Relaxed surfaces of CaAl12Si4O27 (P-3)

Miller indices refer to the conventional cell with roughly a = 7.2 Å, c = 8.6 Å. A slab's termination, or an adsorbate's site, needn't be the most stable one. Unless it was free, the lattice is the bulk crystal's, which may come from another functional.

A (11-22) slab (36 Al, 3 Ca, 81 O and 12 Si atoms), relaxed in r2SCAN:
132
Lattice="11.2439 0 0 0 12.5259 0 0 0 23.8635" pbc="T T F"
O 1.354 7.04 7.538
O 7.49 2.036 7.761
O 4.74 1.575 7.936
O 1.93 1.396 8.152
O 10.454 8.194 8.219
O 4.819 11.527 8.322
Al 3.465 0.348 8.466
O 10.756 5.353 8.457
O 7.931 9.185 8.486
Si 6.089 2.031 8.607
Al 8.982 2.353 8.602
Si 0.951 8.216 8.575
O 10.783 2.773 8.7
O 8.056 6.485 8.719
O 2.226 11.519 8.65
Al 1.28 5.805 8.813
O 2.619 8.696 8.908
O 5.309 8.854 8.913
O 5.893 3.737 9.044
Al 6.907 7.899 9.008
O 3.109 5.844 9.119
Al 9.788 6.724 9.11
Al 9.49 9.511 9.106
Al 1.463 2.682 9.157
Ca 0.33 12.504 9.239
O 8.696 3.955 9.279
Al 7.215 5.021 9.324
O 5.607 6.373 9.324
Al 3.992 7.524 9.275
Si 5.259 10.465 9.374
O 0.476 9.657 9.518
Al 4.322 4.583 9.639
Si 10.377 4.226 9.743
O 9.041 1.084 9.794
O 3.223 3.172 9.791
Al 2.241 10.255 9.82
O 6.473 1.077 9.965
O 0.967 4.31 10.025
O 0.825 7.203 9.997
O 9.314 11.088 9.968
Al 7.838 12.254 10.05
O 3.644 0.68 10.296
O 6.554 10.909 10.316
O 9.609 8.336 10.562
O 4.02 10.405 10.581
O 9.964 5.662 10.69
O 1.388 1.849 10.837
O 7.013 7.864 10.86
Si 3.252 2.086 11.137
O 7.098 5.22 11.111
O 4.152 7.63 11.097
O 10.346 3.151 11.187
Al 0.232 8.562 11.151
O 4.516 5.119 11.348
O 1.761 11.546 11.285
Al 5.706 6.571 11.384
Al 9.364 1.663 11.564
Si 8.333 8.377 11.636
O 2.008 9.137 11.581
Al 3.625 12 11.633
O 10.583 0.258 11.656
O 4.841 2.476 11.733
O 7.684 2.611 11.723
Al 6.216 1.329 11.839
Al 0.798 3.392 11.832
O 7.948 0 11.932
Ca 2.326 6.263 11.932
Al 3.853 9.134 12.032
Al 9.679 11.196 12.024
O 8.212 9.915 12.14
O 11.054 10.05 12.131
Al 1.026 0.526 12.23
Si 7.563 4.149 12.227
O 5.312 12.268 12.208
O 2.643 3.389 12.282
Al 6.531 10.863 12.299
Al 10.189 5.955 12.479
O 0.136 7.407 12.516
O 2.89 0.98 12.579
Al 4.42 3.964 12.713
O 5.549 9.375 12.677
Si 1.4 10.44 12.726
O 0.5 4.896 12.766
O 8.797 7.306 12.752
O 8.882 4.662 13.003
O 3.263 10.677 13.027
O 5.931 6.864 13.173
O 0.631 2.121 13.282
O 6.286 4.19 13.301
O 9.341 1.616 13.548
O 1.007 11.846 13.568
Al 8.057 0.272 13.813
O 3.684 8.216 13.839
O 6.581 1.438 13.896
O 3.827 5.323 13.867
O 9.422 11.449 13.899
Al 2.411 2.271 14.043
Si 5.518 8.3 14.12
O 1.429 9.354 14.073
O 6.854 11.442 14.069
Al 0.329 7.943 14.224
O 4.175 2.869 14.345
Si 10.636 2.061 14.49
O 10.289 6.153 14.54
Al 8.68 7.505 14.54
Ca 4.321 0.022 14.625
Al 0.659 5.002 14.588
O 7.199 8.57 14.585
O 1.542 6.681 14.745
Al 3.188 9.844 14.707
Al 6.405 3.015 14.757
Al 6.107 5.802 14.754
O 10.003 8.789 14.819
Al 8.988 4.627 14.856
O 10.586 3.672 14.95
O 2.033 3.83 14.955
O 7.84 6.041 15.145
Al 3.371 6.721 15.05
O 2.426 1.007 15.213
O 5.113 9.753 15.163
Si 3.7 4.31 15.289
Al 6.913 10.173 15.261
Si 9.806 10.495 15.256
O 7.964 3.341 15.377
O 5.139 7.173 15.407
Al 1.186 12.178 15.398
O 11.077 0.999 15.542
O 5.441 4.332 15.645
O 2.721 11.13 15.712
O 11.155 10.951 15.927
O 8.406 10.49 16.102
O 3.298 5.485 16.326

A (11-22) slab with F added as an adsorbate (36 Al, 3 Ca, 1 F, 81 O and 12 Si atoms, net moment 1 μB), relaxed in r2SCAN with the first 84 atoms held:
133
Lattice="11.2439 0 0 0 12.5259 0 0 0 23.8635" pbc="T T F"
O 1.354 7.04 6.288
O 7.49 2.036 6.511
O 4.74 1.575 6.686
O 1.93 1.396 6.902
O 10.454 8.194 6.969
O 4.819 11.527 7.072
Al 3.465 0.348 7.216
O 10.756 5.353 7.207
O 7.931 9.185 7.236
Si 0.951 8.216 7.325
Si 6.089 2.031 7.357
Al 8.982 2.353 7.352
O 2.226 11.519 7.4
O 10.783 2.773 7.45
O 8.056 6.485 7.469
Al 1.28 5.805 7.563
O 2.619 8.696 7.658
O 5.309 8.854 7.663
O 5.893 3.737 7.794
Al 6.907 7.899 7.758
Al 1.463 2.682 7.907
O 3.109 5.844 7.869
Al 9.788 6.724 7.86
Al 9.49 9.511 7.856
O 8.696 3.955 8.029
Al 3.992 7.524 8.025
Ca 0.33 12.504 7.989
Al 7.215 5.021 8.074
O 5.607 6.373 8.074
Si 5.259 10.465 8.124
O 0.476 9.657 8.268
Al 4.322 4.583 8.389
O 9.041 1.084 8.544
O 3.223 3.172 8.541
Si 10.377 4.226 8.493
Al 2.241 10.255 8.57
O 6.473 1.077 8.715
O 0.825 7.203 8.747
O 9.314 11.088 8.718
O 0.967 4.31 8.775
Al 7.838 12.254 8.8
O 3.644 0.68 9.046
O 6.554 10.909 9.066
O 9.609 8.336 9.312
O 4.02 10.405 9.331
O 9.964 5.662 9.44
O 1.388 1.849 9.587
O 7.013 7.864 9.61
O 4.152 7.63 9.847
Si 3.252 2.086 9.887
O 10.346 3.151 9.937
O 7.098 5.22 9.861
Al 0.232 8.562 9.901
O 1.761 11.546 10.035
O 4.516 5.119 10.098
Al 5.706 6.571 10.134
Al 9.364 1.663 10.314
O 2.008 9.137 10.331
O 10.583 0.258 10.406
Si 8.333 8.377 10.386
Al 3.625 12 10.383
O 4.841 2.476 10.483
O 7.684 2.611 10.473
Al 6.216 1.329 10.589
Al 0.798 3.392 10.582
O 7.948 0 10.682
Ca 2.326 6.263 10.682
Al 3.853 9.134 10.782
Al 9.679 11.196 10.774
O 8.212 9.915 10.89
O 11.054 10.05 10.881
Al 1.026 0.526 10.98
O 2.643 3.389 11.032
Si 7.563 4.149 10.977
Al 6.531 10.863 11.049
O 5.312 12.268 10.958
Al 10.189 5.955 11.229
O 2.89 0.98 11.329
O 0.136 7.407 11.266
O 5.549 9.375 11.427
Al 4.42 3.964 11.463
O 0.5 4.896 11.516
O 8.797 7.306 11.502
Si 1.4 10.44 11.476
O 8.885 4.653 11.747
O 3.242 10.702 11.805
O 5.934 6.859 11.907
O 0.645 2.112 12.044
O 6.283 4.174 12.046
O 9.347 1.61 12.299
O 0.969 11.855 12.316
O 3.703 8.23 12.494
Al 8.059 0.272 12.563
O 6.568 1.422 12.647
O 3.856 5.295 12.625
O 9.404 11.445 12.657
Al 2.461 2.247 12.767
Si 5.47 8.286 12.837
O 1.394 9.367 12.826
O 6.835 11.45 12.826
Al 0.318 7.923 12.983
O 4.193 2.828 13.109
Si 10.632 2.087 13.229
Ca 4.547 12.448 13.237
Al 0.67 4.993 13.336
O 10.254 6.149 13.286
Al 8.64 7.488 13.285
O 7.166 8.569 13.322
Al 6.376 3.02 13.513
Al 6.038 5.807 13.473
O 1.507 6.64 13.489
Al 8.962 4.635 13.601
O 9.973 8.781 13.574
Al 3.126 9.724 13.571
O 10.58 3.68 13.7
O 2.041 3.776 13.714
O 7.791 6.025 13.874
O 5.081 9.819 13.911
O 2.424 0.917 13.989
Si 3.696 4.352 14.028
Al 6.871 10.151 14.013
Si 9.755 10.461 14.005
O 7.957 3.319 14.107
Al 3.279 6.907 14.073
O 5.124 7.193 14.146
Al 1.039 12.178 14.126
O 11.081 1.039 14.303
O 5.428 4.336 14.407
O 2.638 11.24 14.438
O 11.089 10.953 14.695
F 2.867 8.475 14.872
O 8.362 10.479 14.853
O 3.265 5.473 15.11

A (11-22) slab with F added as an adsorbate (36 Al, 3 Ca, 1 F, 81 O and 12 Si atoms, net moment 1 μB), relaxed in r2SCAN with the first 84 atoms held:
133
Lattice="11.2439 0 0 0 12.5259 0 0 0 23.8635" pbc="T T F"
O 1.354 7.04 6.288
O 7.49 2.036 6.511
O 4.74 1.575 6.686
O 1.93 1.396 6.902
O 10.454 8.194 6.969
O 4.819 11.527 7.072
Al 3.465 0.348 7.216
O 10.756 5.353 7.207
O 7.931 9.185 7.236
Si 0.951 8.216 7.325
Si 6.089 2.031 7.357
Al 8.982 2.353 7.352
O 2.226 11.519 7.4
O 10.783 2.773 7.45
O 8.056 6.485 7.469
Al 1.28 5.805 7.563
O 2.619 8.696 7.658
O 5.309 8.854 7.663
O 5.893 3.737 7.794
Al 6.907 7.899 7.758
Al 1.463 2.682 7.907
O 3.109 5.844 7.869
Al 9.788 6.724 7.86
Al 9.49 9.511 7.856
O 8.696 3.955 8.029
Al 3.992 7.524 8.025
Ca 0.33 12.504 7.989
Al 7.215 5.021 8.074
O 5.607 6.373 8.074
Si 5.259 10.465 8.124
O 0.476 9.657 8.268
Al 4.322 4.583 8.389
O 9.041 1.084 8.544
O 3.223 3.172 8.541
Si 10.377 4.226 8.493
Al 2.241 10.255 8.57
O 6.473 1.077 8.715
O 0.825 7.203 8.747
O 9.314 11.088 8.718
O 0.967 4.31 8.775
Al 7.838 12.254 8.8
O 3.644 0.68 9.046
O 6.554 10.909 9.066
O 9.609 8.336 9.312
O 4.02 10.405 9.331
O 9.964 5.662 9.44
O 1.388 1.849 9.587
O 7.013 7.864 9.61
O 4.152 7.63 9.847
Si 3.252 2.086 9.887
O 10.346 3.151 9.937
O 7.098 5.22 9.861
Al 0.232 8.562 9.901
O 1.761 11.546 10.035
O 4.516 5.119 10.098
Al 5.706 6.571 10.134
Al 9.364 1.663 10.314
O 2.008 9.137 10.331
O 10.583 0.258 10.406
Si 8.333 8.377 10.386
Al 3.625 12 10.383
O 4.841 2.476 10.483
O 7.684 2.611 10.473
Al 6.216 1.329 10.589
Al 0.798 3.392 10.582
O 7.948 0 10.682
Ca 2.326 6.263 10.682
Al 3.853 9.134 10.782
Al 9.679 11.196 10.774
O 8.212 9.915 10.89
O 11.054 10.05 10.881
Al 1.026 0.526 10.98
O 2.643 3.389 11.032
Si 7.563 4.149 10.977
Al 6.531 10.863 11.049
O 5.312 12.268 10.958
Al 10.189 5.955 11.229
O 2.89 0.98 11.329
O 0.136 7.407 11.266
O 5.549 9.375 11.427
Al 4.42 3.964 11.463
O 0.5 4.896 11.516
O 8.797 7.306 11.502
Si 1.4 10.44 11.476
O 8.896 4.659 11.744
O 3.253 10.686 11.763
O 5.928 6.867 11.903
O 0.637 2.114 12.035
O 6.289 4.212 12.07
O 9.359 1.607 12.302
O 0.985 11.85 12.317
Al 8.047 0.288 12.541
O 6.614 1.456 12.505
O 3.8 5.308 12.612
O 3.685 8.233 12.586
Al 2.423 2.275 12.731
O 9.406 11.446 12.656
O 1.436 9.377 12.849
O 6.831 11.458 12.843
Si 5.514 8.269 12.861
Al 0.331 7.942 12.975
O 4.13 2.845 13.066
Si 10.631 2.087 13.235
Al 0.662 5.004 13.342
O 10.29 6.162 13.291
Al 8.664 7.492 13.288
O 7.182 8.575 13.335
Ca 4.705 0.279 13.402
Al 6.102 5.718 13.431
Al 3.245 9.92 13.425
O 1.543 6.682 13.486
Al 8.969 4.62 13.595
O 9.991 8.788 13.565
O 10.591 3.681 13.697
O 2.017 3.784 13.723
Al 6.388 2.838 13.774
Al 3.375 6.709 13.795
O 7.824 6.028 13.872
O 5.084 9.761 13.935
O 2.359 0.978 14.002
Si 3.701 4.287 14.044
Al 6.885 10.169 14.026
Si 9.765 10.472 14.003
O 7.995 3.321 14.14
O 5.145 7.133 14.126
Al 1.07 12.159 14.131
O 11.099 1.032 14.301
O 5.409 4.316 14.393
O 2.684 11.25 14.425
O 11.107 10.948 14.693
F 5.754 1.597 14.87
O 8.381 10.467 14.861
O 3.264 5.471 15.064

A (11-22) slab (36 Al, 3 Ca, 81 O and 12 Si atoms), relaxed in HSE06+D4 with the first 84 atoms held:
132
Lattice="11.2439 0 0 0 12.5259 0 0 0 23.8635" pbc="T T F"
O 1.354 7.04 6.288
O 7.49 2.036 6.511
O 4.74 1.575 6.686
O 1.93 1.396 6.902
O 10.454 8.194 6.969
O 4.819 11.527 7.072
Al 3.465 0.348 7.216
O 10.756 5.353 7.207
O 7.931 9.185 7.236
Si 0.951 8.216 7.325
Si 6.089 2.031 7.357
Al 8.982 2.353 7.352
O 2.226 11.519 7.4
O 10.783 2.773 7.45
O 8.056 6.485 7.469
Al 1.28 5.805 7.563
O 2.619 8.696 7.658
O 5.309 8.854 7.663
O 5.893 3.737 7.794
Al 6.907 7.899 7.758
Al 1.463 2.682 7.907
O 3.109 5.844 7.869
Al 9.788 6.724 7.86
Al 9.49 9.511 7.856
O 8.696 3.955 8.029
Al 3.992 7.524 8.025
Ca 0.33 12.504 7.989
Al 7.215 5.021 8.074
O 5.607 6.373 8.074
Si 5.259 10.465 8.124
O 0.476 9.657 8.268
Al 4.322 4.583 8.389
O 9.041 1.084 8.544
O 3.223 3.172 8.541
Si 10.377 4.226 8.493
Al 2.241 10.255 8.57
O 6.473 1.077 8.715
O 0.825 7.203 8.747
O 9.314 11.088 8.718
O 0.967 4.31 8.775
Al 7.838 12.254 8.8
O 3.644 0.68 9.046
O 6.554 10.909 9.066
O 9.609 8.336 9.312
O 4.02 10.405 9.331
O 9.964 5.662 9.44
O 1.388 1.849 9.587
O 7.013 7.864 9.61
O 4.152 7.63 9.847
Si 3.252 2.086 9.887
O 10.346 3.151 9.937
O 7.098 5.22 9.861
Al 0.232 8.562 9.901
O 1.761 11.546 10.035
O 4.516 5.119 10.098
Al 5.706 6.571 10.134
Al 9.364 1.663 10.314
O 2.008 9.137 10.331
O 10.583 0.258 10.406
Si 8.333 8.377 10.386
Al 3.625 12 10.383
O 4.841 2.476 10.483
O 7.684 2.611 10.473
Al 6.216 1.329 10.589
Al 0.798 3.392 10.582
O 7.948 0 10.682
Ca 2.326 6.263 10.682
Al 3.853 9.134 10.782
Al 9.679 11.196 10.774
O 8.212 9.915 10.89
O 11.054 10.05 10.881
Al 1.026 0.526 10.98
O 2.643 3.389 11.032
Si 7.563 4.149 10.977
Al 6.531 10.863 11.049
O 5.312 12.268 10.958
Al 10.189 5.955 11.229
O 2.89 0.98 11.329
O 0.136 7.407 11.266
O 5.549 9.375 11.427
Al 4.42 3.964 11.463
O 0.5 4.896 11.516
O 8.797 7.306 11.502
Si 1.4 10.44 11.476
O 8.883 4.665 11.74
O 3.262 10.678 11.765
O 5.928 6.867 11.913
O 0.629 2.123 12.018
O 6.284 4.194 12.039
O 9.34 1.614 12.287
O 1.006 11.845 12.306
Al 8.055 0.274 12.544
O 6.578 1.441 12.635
O 3.82 5.328 12.594
O 3.685 8.221 12.575
O 9.418 11.45 12.632
Al 2.408 2.28 12.772
O 1.436 9.357 12.815
O 6.855 11.447 12.807
Si 5.516 8.301 12.856
Al 0.335 7.95 12.958
O 4.17 2.879 13.081
Si 10.636 2.063 13.22
Al 0.66 5.003 13.322
O 10.286 6.143 13.278
Al 8.679 7.507 13.276
O 7.197 8.566 13.314
Ca 4.312 0.039 13.353
Al 3.199 9.852 13.435
Al 6.409 3.023 13.484
Al 6.109 5.808 13.483
O 1.541 6.685 13.472
O 10.007 8.787 13.547
Al 8.991 4.633 13.582
O 10.585 3.67 13.679
O 2.034 3.837 13.686
Al 3.371 6.722 13.771
O 2.422 1.016 13.937
O 7.84 6.045 13.873
O 5.12 9.747 13.895
Si 3.698 4.317 14.01
Al 6.916 10.167 13.981
Si 9.808 10.491 13.978
O 7.963 3.353 14.099
O 5.136 7.173 14.133
Al 1.187 12.184 14.12
O 11.079 1 14.266
O 5.437 4.339 14.364
O 2.729 11.142 14.43
O 11.156 10.953 14.644
O 8.408 10.479 14.82
O 3.298 5.491 15.045

A (11-22) slab with F added as an adsorbate (36 Al, 3 Ca, 1 F, 81 O and 12 Si atoms, net moment 1 μB), relaxed in HSE06+D4 with the first 84 atoms held:
133
Lattice="11.2439 0 0 0 12.5259 0 0 0 23.8635" pbc="T T F"
O 1.354 7.04 6.288
O 7.49 2.036 6.511
O 4.74 1.575 6.686
O 1.93 1.396 6.902
O 10.454 8.194 6.969
O 4.819 11.527 7.072
Al 3.465 0.348 7.216
O 10.756 5.353 7.207
O 7.931 9.185 7.236
Si 0.951 8.216 7.325
Si 6.089 2.031 7.357
Al 8.982 2.353 7.352
O 2.226 11.519 7.4
O 10.783 2.773 7.45
O 8.056 6.485 7.469
Al 1.28 5.805 7.563
O 2.619 8.696 7.658
O 5.309 8.854 7.663
O 5.893 3.737 7.794
Al 6.907 7.899 7.758
Al 1.463 2.682 7.907
O 3.109 5.844 7.869
Al 9.788 6.724 7.86
Al 9.49 9.511 7.856
O 8.696 3.955 8.029
Al 3.992 7.524 8.025
Ca 0.33 12.504 7.989
Al 7.215 5.021 8.074
O 5.607 6.373 8.074
Si 5.259 10.465 8.124
O 0.476 9.657 8.268
Al 4.322 4.583 8.389
O 9.041 1.084 8.544
O 3.223 3.172 8.541
Si 10.377 4.226 8.493
Al 2.241 10.255 8.57
O 6.473 1.077 8.715
O 0.825 7.203 8.747
O 9.314 11.088 8.718
O 0.967 4.31 8.775
Al 7.838 12.254 8.8
O 3.644 0.68 9.046
O 6.554 10.909 9.066
O 9.609 8.336 9.312
O 4.02 10.405 9.331
O 9.964 5.662 9.44
O 1.388 1.849 9.587
O 7.013 7.864 9.61
O 4.152 7.63 9.847
Si 3.252 2.086 9.887
O 10.346 3.151 9.937
O 7.098 5.22 9.861
Al 0.232 8.562 9.901
O 1.761 11.546 10.035
O 4.516 5.119 10.098
Al 5.706 6.571 10.134
Al 9.364 1.663 10.314
O 2.008 9.137 10.331
O 10.583 0.258 10.406
Si 8.333 8.377 10.386
Al 3.625 12 10.383
O 4.841 2.476 10.483
O 7.684 2.611 10.473
Al 6.216 1.329 10.589
Al 0.798 3.392 10.582
O 7.948 0 10.682
Ca 2.326 6.263 10.682
Al 3.853 9.134 10.782
Al 9.679 11.196 10.774
O 8.212 9.915 10.89
O 11.054 10.05 10.881
Al 1.026 0.526 10.98
O 2.643 3.389 11.032
Si 7.563 4.149 10.977
Al 6.531 10.863 11.049
O 5.312 12.268 10.958
Al 10.189 5.955 11.229
O 2.89 0.98 11.329
O 0.136 7.407 11.266
O 5.549 9.375 11.427
Al 4.42 3.964 11.463
O 0.5 4.896 11.516
O 8.797 7.306 11.502
Si 1.4 10.44 11.476
O 8.885 4.657 11.735
O 3.238 10.701 11.812
O 5.934 6.86 11.897
O 0.643 2.11 12.034
O 6.282 4.177 12.035
O 9.342 1.611 12.287
O 0.964 11.85 12.305
Al 8.059 0.273 12.545
O 3.706 8.223 12.472
O 6.565 1.428 12.64
O 3.851 5.3 12.606
O 9.397 11.448 12.638
Al 2.454 2.229 12.778
Si 5.472 8.284 12.822
O 1.4 9.365 12.817
O 6.832 11.459 12.814
Al 0.321 7.927 12.968
O 4.185 2.833 13.101
Si 10.627 2.096 13.208
Ca 4.554 12.522 13.199
Al 0.676 4.991 13.32
O 10.251 6.148 13.274
Al 8.639 7.491 13.271
O 7.163 8.566 13.303
Al 6.389 3.033 13.495
Al 6.04 5.811 13.453
O 1.506 6.64 13.467
Al 3.142 9.71 13.532
Al 8.966 4.647 13.578
O 9.975 8.782 13.553
O 10.579 3.685 13.676
O 2.042 3.778 13.696
O 2.465 0.857 13.938
O 7.791 6.03 13.854
O 5.08 9.808 13.888
Si 3.692 4.349 13.998
Al 3.282 6.898 14.04
Al 6.868 10.149 13.981
Si 9.753 10.461 13.977
O 7.965 3.332 14.083
O 5.123 7.191 14.122
Al 1.022 12.205 14.097
O 11.076 1.053 14.281
O 5.428 4.339 14.376
O 2.595 11.2 14.472
O 11.083 10.964 14.661
F 2.874 8.472 14.837
O 8.359 10.471 14.819
O 3.268 5.47 15.08

A (11-22) slab (48 Al, 4 Ca, 108 O and 16 Si atoms), relaxed in r2SCAN+rVV10:
176
Lattice="11.2228 0 0 0 12.5043 0 0 0 26.6132" pbc="T T F"
O 1.341 7.007 7.551
O 7.473 2.053 7.739
O 4.727 1.579 7.929
O 1.93 1.412 8.151
O 10.426 8.15 8.222
O 4.789 11.499 8.282
Al 3.454 0.35 8.447
O 10.74 5.335 8.502
O 7.944 9.181 8.471
Si 6.078 2.039 8.597
Al 8.97 2.36 8.576
Si 0.93 8.191 8.573
O 2.195 11.515 8.632
O 10.781 2.77 8.714
O 8.052 6.467 8.737
Al 1.286 5.793 8.845
O 2.593 8.692 8.874
O 5.307 8.82 8.865
Al 6.926 7.9 8.998
O 5.888 3.727 9.057
O 3.119 5.826 9.068
Al 9.503 9.484 9.109
Ca 0.291 0.003 9.19
Al 1.466 2.692 9.164
Al 9.776 6.707 9.158
Al 3.959 7.511 9.223
O 8.685 3.94 9.289
O 5.612 6.32 9.333
Si 5.248 10.437 9.33
Al 7.21 5.005 9.35
O 0.444 9.644 9.499
Al 4.327 4.598 9.641
O 9.033 1.07 9.74
O 3.228 3.182 9.787
Si 10.353 4.209 9.775
Al 2.213 10.242 9.786
O 6.466 1.079 9.942
O 9.314 11.071 9.941
O 0.818 7.192 10.016
Al 7.812 12.23 9.997
O 0.974 4.309 10.075
O 3.651 0.671 10.284
O 6.547 10.883 10.254
O 4.001 10.385 10.534
O 9.598 8.288 10.578
O 9.926 5.629 10.735
O 1.425 1.867 10.847
O 7.02 7.85 10.842
O 4.141 7.623 11.012
Si 3.284 2.087 11.104
O 7.103 5.198 11.148
O 10.327 3.126 11.196
Al 0.204 8.535 11.183
Al 5.687 6.568 11.292
O 1.776 11.541 11.27
O 4.5 5.123 11.367
Al 9.321 1.63 11.53
O 1.987 9.12 11.545
O 10.594 0.275 11.597
Al 3.643 11.959 11.613
O 4.857 2.473 11.703
O 7.693 2.624 11.704
Si 8.328 8.322 11.677
Al 6.256 1.314 11.829
Al 0.794 3.436 11.839
Al 9.631 11.214 11.908
O 7.948 12.468 11.854
Al 3.853 9.109 11.958
Ca 2.254 6.354 12.093
O 8.231 9.884 12.108
O 11.04 10.085 12.094
Al 1.046 0.536 12.166
O 5.322 12.22 12.184
O 2.667 3.398 12.311
Si 7.59 4.14 12.273
Al 6.615 10.869 12.267
Al 10.141 5.939 12.519
O 2.921 0.978 12.588
O 0.092 7.397 12.561
O 5.56 9.407 12.581
Al 4.442 3.957 12.708
Si 1.414 10.427 12.675
O 8.739 7.256 12.822
O 0.422 4.856 12.867
O 3.25 10.632 13.003
O 8.861 4.643 13.139
O 5.917 6.893 13.055
O 0.674 2.104 13.267
O 6.292 4.148 13.346
O 9.328 1.609 13.474
O 3.716 8.125 13.61
O 1.049 11.863 13.558
O 6.544 1.396 13.746
O 9.45 11.5 13.792
Al 2.524 2.295 13.905
Si 5.552 8.33 13.938
O 4.045 5.274 14.025
O 1.406 9.35 14.032
Al 8.047 0.313 14.094
O 6.874 11.36 14.052
Si 10.599 2.112 14.34
O 4.299 2.854 14.302
Al 0.351 7.888 14.346
Al 5.92 5.716 14.447
O 1.644 6.536 14.429
O 7.148 8.671 14.519
O 9.958 8.872 14.505
Ca 4.712 12.402 14.52
Al 8.557 7.542 14.705
Al 3.113 9.647 14.656
Al 6.172 2.816 14.774
Al 0.71 4.938 14.784
O 10.241 6.288 14.759
O 10.496 3.629 14.909
O 2.109 3.779 14.91
Si 9.861 10.435 14.936
O 7.595 5.977 15.017
Al 3.323 6.798 15
Al 8.867 4.623 15.083
O 4.979 9.636 15.068
O 2.466 1.13 15.246
O 5.19 7.215 15.343
Al 1.279 12.189 15.322
O 7.861 3.126 15.417
Al 6.762 10.221 15.43
O 11.086 1.054 15.465
Si 3.683 4.165 15.509
O 2.825 11.133 15.601
O 5.541 4.385 15.766
O 11.169 10.907 15.771
O 8.262 0.623 15.878
O 8.591 10.468 16.035
O 2.965 8.371 16.079
O 3.316 5.581 16.329
O 0.419 7.873 16.359
O 5.992 1.943 16.538
Al 10.377 6.527 16.616
O 6.148 11.565 16.597
O 0.5 5.173 16.671
O 8.875 7.685 16.672
Si 7.836 2.044 16.838
O 3.738 3.07 16.826
Al 4.753 8.515 16.827
O 9.156 5.182 16.873
Al 2.639 1.654 16.972
O 6.522 9.113 17.114
Al 10.979 1.247 17.263
O 9.504 2.312 17.324
Si 1.718 8.32 17.284
O 1.354 12.436 17.28
Al 5.5 3.56 17.449
Ca 6.675 6.25 17.424
Al 3.007 11.246 17.391
O 3.847 0.426 17.545
Al 8.686 9.272 17.504
Al 8.413 12.049 17.455
O 1.078 2.525 17.556
Al 0.04 10.857 17.615
O 1.659 9.936 17.749
O 4.373 10.064 17.739
Al 5.68 0.46 17.768
O 7.408 3.482 17.899
O 10.137 12.289 17.876
Al 9.219 3.893 18.037
Si 0.888 4.213 18.017
O 4.771 7.241 17.981
Si 6.036 10.565 18.04
O 7.449 0.917 18.111
O 10.244 9.576 18.143
Al 3.512 5.902 18.166
O 2.177 7.258 18.331
O 7.763 10.607 18.391
O 5.036 4.84 18.462
O 2.239 4.673 18.684
O 10.715 4.199 18.874
O 5.625 11.749 19.063

A (01-12) slab (36 Al, 3 Ca, 81 O and 12 Si atoms), relaxed in r2SCAN+rVV10:
132
Lattice="7.2193 0 0 0 15.172 0 0 0 26.0966" pbc="T T F"
O 5.934 1.082 7.425
O 6.729 4.483 7.493
O 2.667 12.309 7.546
Ca 1.274 0.546 7.872
Al 6.274 2.766 7.943
O 3.349 1.61 8.079
O 2.636 9.507 8.249
O 5.045 13.568 8.245
Al 4.613 0.241 8.29
Al 1.779 11.095 8.374
O 1.536 6.205 8.477
Si 7.155 5.539 8.621
O 0.564 2.359 8.653
Al 1.991 7.913 8.737
O 0.013 10.739 8.765
O 2.825 14.452 8.906
O 6.175 6.741 8.976
Al 5.994 12.249 9.026
Si 3.452 12.862 9.006
O 4.518 11.312 9.116
O 5.07 3.209 9.173
O 2.626 3.808 9.53
Al 4.038 9.657 9.537
Si 3.629 2.369 9.558
O 3.487 7.552 9.638
Al 2.991 5.518 9.82
O 2.149 11.979 9.865
O 4.58 0.833 10.045
O 1.016 8.537 10.039
O 0.043 4.656 10.089
O 5.641 9.025 10.1
Al 1.059 2.963 10.182
Si 7.126 9.722 10.181
O 6.75 12.818 10.433
O 2.293 1.58 10.516
O 4.59 5.403 10.641
Al 5.331 7.118 10.594
O 4.097 13.427 10.661
Al 2.998 14.915 10.702
Al 5.565 3.891 10.807
O 3.195 9.729 11.114
O 6.731 2.391 11.157
O 2.086 6.128 11.218
Al 1.12 12.437 11.312
O 4.171 2.841 11.444
Al 2.518 7.946 11.43
O 1.56 14.202 11.444
O 0.28 10.614 11.458
Al 5.366 1.203 11.682
O 6.758 6.875 11.72
Al 0.588 5.362 11.793
Al 5.535 13.225 11.782
O 6.253 14.899 11.948
O 1.446 3.614 11.978
O 4.127 7.488 12.126
O 5.094 11.356 12.108
Si 3.594 10.798 12.314
O 3.644 0.495 12.422
Al 2.652 2.152 12.359
O 6.351 4.374 12.511
O 2.457 11.902 12.561
O 1.42 8.323 12.761
O 1.079 1.37 12.936
Si 0.047 2.727 12.865
Al 0.586 14.764 12.895
Ca 3.61 5.153 13.048
O 0 12.739 13.048
Si 7.172 7.579 13.232
O 6.141 8.935 13.161
Al 6.633 10.714 13.201
O 5.799 1.982 13.336
O 4.762 13.575 13.535
O 0.868 5.932 13.586
Al 4.568 8.154 13.737
O 3.575 9.811 13.675
Si 3.625 14.68 13.783
O 3.092 2.817 13.97
O 2.126 14.122 13.989
O 5.774 6.692 14.118
O 0.967 10.579 14.149
Al 6.631 4.943 14.303
Al 1.684 12.253 14.314
O 0.462 3.431 14.377
Al 1.853 9.102 14.415
O 6.94 14.864 14.639
Al 4.702 2.36 14.667
O 3.048 7.465 14.653
O 5.659 11.276 14.653
Al 6.099 13.041 14.785
O 5.133 4.177 14.879
O 0.489 7.915 14.939
O 4.024 0.576 14.983
Al 1.655 6.415 15.289
Al 4.221 10.563 15.395
O 3.122 12.05 15.435
Al 1.888 3.188 15.502
O 2.629 4.902 15.456
O 4.927 8.726 15.581
O 0.469 12.66 15.663
Si 0.094 0.583 15.916
Al 6.16 7.343 15.915
O 1.579 1.281 15.997
O 7.176 5.65 16.008
O 6.203 1.769 16.057
O 2.639 9.473 16.051
O 5.07 13.499 16.231
Al 4.228 4.788 16.277
O 3.733 2.753 16.459
Si 3.59 7.937 16.538
Al 3.181 0.648 16.56
O 4.593 6.497 16.567
O 2.15 7.097 16.924
O 2.701 14.165 16.981
O 1.044 3.565 17.121
Si 3.767 12.615 17.091
Al 1.226 13.228 17.071
O 4.394 11.026 17.191
O 7.206 14.739 17.331
Al 5.228 2.393 17.36
O 6.655 7.947 17.444
Si 0.064 4.767 17.476
O 5.683 4.1 17.62
Al 5.44 14.383 17.723
O 4.583 0.799 17.847
Al 2.606 10.064 17.807
O 2.174 11.91 17.851
O 3.87 8.696 18.018
Al 0.946 7.539 18.154
Ca 5.945 9.76 18.224
O 0.491 5.822 18.603
O 4.552 13.169 18.55
O 1.285 9.224 18.672
